Relaxed crystal structures

La3NiZn3 (Imm2), relaxed in r2SCAN:
{"group": "Imm2", "cell": {"a": 3.858, "b": 4.596, "c": 19.296}, "sites": [["La", "2a", 0, 0, 0], ["La", "2a", 0, 0, 0.3625], ["La", "2b", 0, 0.5, 0.1698], ["Ni", "2b", 0, 0.5, 0.6044], ["Zn", "2a", 0, 0, 0.5431], ["Zn", "2a", 0, 0, 0.8103], ["Zn", "2b", 0, 0.5, 0.735]]}

Ba2NiZn (R3m), relaxed in r2SCAN:
{"group": "R3m", "cell": {"a": 4.399, "c": 25.626}, "sites": [["Ba", "3a", 0, 0, 0], ["Ba", "3a", 0, 0, 0.1657], ["Ni", "3a", 0, 0, 0.4159], ["Zn", "3a", 0, 0, 0.7495]]}

Ba2NiZn (Amm2), relaxed in r2SCAN:
{"group": "Amm2", "cell": {"a": 4.436, "b": 4.501, "c": 13.891}, "sites": [["Ba", "2a", 0, 0, 0.125], ["Ba", "2b", 0.5, 0, 0.8652], ["Ni", "2a", 0, 0, 0.4686], ["Zn", "2b", 0.5, 0, 0.5391]]}

Y3Ni2Zn9 (Immm), relaxed in r2SCAN:
{"group": "Immm", "cell": {"a": 4.221, "b": 8.906, "c": 12.475}, "sites": [["Y", "2a", 0, 0, 0], ["Y", "4i", 0, 0, 0.3068], ["Ni", "4h", 0, 0.1893, 0.5], ["Zn", "2d", 0.5, 0, 0.5], ["Zn", "8l", 0, 0.2815, 0.1236], ["Zn", "8l", 0, 0.3571, 0.339]]}

ZrNiZn4 (Cmcm), relaxed in r2SCAN:
{"group": "Cmcm", "cell": {"a": 3.745, "b": 14.872, "c": 6.462}, "sites": [["Zr", "4c", 0, 0.1238, 0.25], ["Ni", "4c", 0, 0.7619, 0.25], ["Zn", "4c", 0, 0.9265, 0.25], ["Zn", "4b", 0, 0.5, 0], ["Zn", "8f", 0, 0.3228, 0.0565]]}
